Relaxed structures: F-43m GaN(110) on P63/mmc BN(0001)

4 cells of GaN(110) on 10 of BN(0001), with [001] along [1-100]; the film is strained by −1.6% and −3.6% in the plane and +1.9% along its normal. The learned potential PET-MAD placed the film on the substrate, for up to three pairs of terminations. DFT then relaxed up to 6 Å on each side of the interface, with the rest of the substrate held and the rest of the film rigid, and the same atoms of each slab alone.

The strained slab of F-43m GaN(110) alone (48 Ga and 48 N atoms), relaxed in r2SCAN+rVV10:
96
Lattice="0 4.3341 0 -12.5114 0 0 0 0 32" pbc="T T F"
N -10.781 3.931 7.047
N -7.653 3.931 7.047
N -4.525 3.931 7.047
N -1.397 3.931 7.047
Ga -12.345 3.009 7.278
Ga -9.217 3.009 7.278
Ga -6.089 3.009 7.278
Ga -2.961 3.009 7.278
Ga -10.781 0.644 8.677
Ga -7.653 0.644 8.677
Ga -4.525 0.644 8.677
Ga -1.397 0.644 8.677
N -12.345 1.737 8.715
N -9.217 1.738 8.715
N -6.089 1.737 8.715
N -2.961 1.737 8.715
Ga -12.345 2.808 10.347
Ga -9.217 2.808 10.347
Ga -6.089 2.808 10.347
Ga -2.962 2.808 10.347
N -10.781 3.918 10.329
N -7.653 3.918 10.329
N -4.525 3.918 10.329
N -1.397 3.917 10.329
Ga -10.781 0.634 11.947
Ga -7.654 0.634 11.947
Ga -4.526 0.634 11.947
Ga -1.398 0.634 11.947
N -12.345 1.743 11.953
N -9.217 1.743 11.953
N -6.09 1.743 11.953
N -2.962 1.743 11.953
Ga -12.346 2.803 13.566
Ga -9.218 2.803 13.566
Ga -6.09 2.803 13.566
Ga -2.962 2.803 13.566
N -10.782 3.913 13.566
N -7.654 3.913 13.566
N -4.526 3.913 13.566
N -1.398 3.913 13.566
Ga -10.782 0.636 15.186
Ga -7.654 0.636 15.186
Ga -4.526 0.636 15.186
Ga -1.398 0.636 15.186
N -12.346 1.745 15.186
N -9.218 1.745 15.186
N -6.09 1.745 15.186
N -2.962 1.745 15.186
Ga -12.346 2.803 16.806
Ga -9.218 2.803 16.806
Ga -6.09 2.803 16.806
Ga -2.962 2.803 16.806
N -10.782 3.913 16.806
N -7.654 3.913 16.806
N -4.526 3.913 16.806
N -1.398 3.913 16.806
Ga -10.782 0.636 18.427
Ga -7.654 0.636 18.427
Ga -4.526 0.636 18.427
Ga -1.398 0.636 18.427
N -12.346 1.745 18.427
N -9.218 1.745 18.427
N -6.09 1.745 18.427
N -2.962 1.745 18.427
Ga -12.346 2.803 20.047
Ga -9.218 2.803 20.047
Ga -6.09 2.803 20.047
Ga -2.962 2.803 20.047
N -10.782 3.913 20.047
N -7.654 3.913 20.047
N -4.526 3.913 20.047
N -1.398 3.913 20.047
Ga -10.78 0.646 21.644
Ga -7.653 0.646 21.644
Ga -4.525 0.646 21.644
Ga -1.397 0.646 21.644
N -12.345 1.755 21.668
N -9.217 1.755 21.668
N -6.089 1.755 21.668
N -2.962 1.755 21.668
Ga -12.345 2.816 23.317
Ga -9.217 2.816 23.317
Ga -6.09 2.816 23.317
Ga -2.962 2.816 23.317
N -10.781 3.909 23.276
N -7.653 3.909 23.276
N -4.526 3.909 23.276
N -1.398 3.909 23.276
Ga -10.78 0.844 24.708
Ga -7.652 0.844 24.708
Ga -4.525 0.844 24.708
Ga -1.397 0.844 24.708
N -12.344 1.763 24.945
N -9.216 1.763 24.945
N -6.088 1.763 24.945
N -2.96 1.763 24.945
